Relaxed structures from a DFT study of gaseous BiH; name: bismuth monohydride

They can include metastable forms and fragments. An ion may have rearranged or come apart. Learned potentials proposed many of the starting structures.

The neutral form of BiH (1 Bi and 1 H atoms, triplet), relaxed in ωB97X-D3(BJ):
2
pbc="F F F"
Bi 0.104 -0.384 -0.798
H -0.104 0.384 0.798

The cation of BiH (1 Bi and 1 H atoms, charge +1, doublet), relaxed in ωB97X-D3(BJ):
2
pbc="F F F"
Bi 0.117 -0.397 -0.784
H -0.117 0.397 0.784

The anion of BiH (1 Bi and 1 H atoms, charge -1, doublet), relaxed in ωB97X-D3(BJ):
2
pbc="F F F"
Bi 0.12 -0.404 -0.799
H -0.12 0.404 0.799
